Relaxed crystal structures

Hf2FeH2 (I4/mmm), relaxed in r2SCAN:
{"group": "I4/mmm", "cell": {"a": 3.166, "c": 11.62}, "sites": [["Hf", "4e", 0, 0, 0.3654], ["Fe", "2a", 0, 0, 0], ["H", "4d", 0, 0.5, 0.25]]}

Mn2FeH2 (I4/mmm), relaxed in r2SCAN:
{"group": "I4/mmm", "cell": {"a": 2.989, "c": 10.077}, "sites": [["Mn", "4e", 0, 0, 0.3494], ["Fe", "2a", 0, 0, 0], ["H", "4d", 0, 0.5, 0.25]]}

FePd2H2 (I4/mmm), relaxed in r2SCAN:
{"group": "I4/mmm", "cell": {"a": 3.098, "c": 10.391}, "sites": [["Pd", "4e", 0, 0, 0.3525], ["Fe", "2a", 0, 0, 0], ["H", "4d", 0, 0.5, 0.25]]}

Nb2FeH2 (I4/mmm), relaxed in r2SCAN:
{"group": "I4/mmm", "cell": {"a": 3.051, "c": 11.481}, "sites": [["Nb", "4e", 0, 0, 0.3638], ["Fe", "2a", 0, 0, 0], ["H", "4d", 0, 0.5, 0.25]]}

CaFe2Al2 (I4/mmm), relaxed in r2SCAN:
{"group": "I4/mmm", "cell": {"a": 4.437, "c": 9.274}, "sites": [["Ca", "2a", 0, 0, 0], ["Al", "4d", 0, 0.5, 0.25], ["Fe", "4e", 0, 0, 0.3701]]}

YFe2Al2 (I4/mmm), relaxed in r2SCAN:
{"group": "I4/mmm", "cell": {"a": 4.074, "c": 10.378}, "sites": [["Y", "2a", 0, 0, 0], ["Al", "4d", 0, 0.5, 0.25], ["Fe", "4e", 0, 0, 0.393]]}

V2FeH2 (I4/mmm), relaxed in r2SCAN:
{"group": "I4/mmm", "cell": {"a": 3.046, "c": 9.776}, "sites": [["V", "4e", 0, 0, 0.3503], ["Fe", "2a", 0, 0, 0], ["H", "4d", 0, 0.5, 0.25]]}

Ta2FeH2 (I4/mmm), relaxed in r2SCAN:
{"group": "I4/mmm", "cell": {"a": 3.025, "c": 11.477}, "sites": [["Ta", "4e", 0, 0, 0.3643], ["Fe", "2a", 0, 0, 0], ["H", "4d", 0, 0.5, 0.25]]}
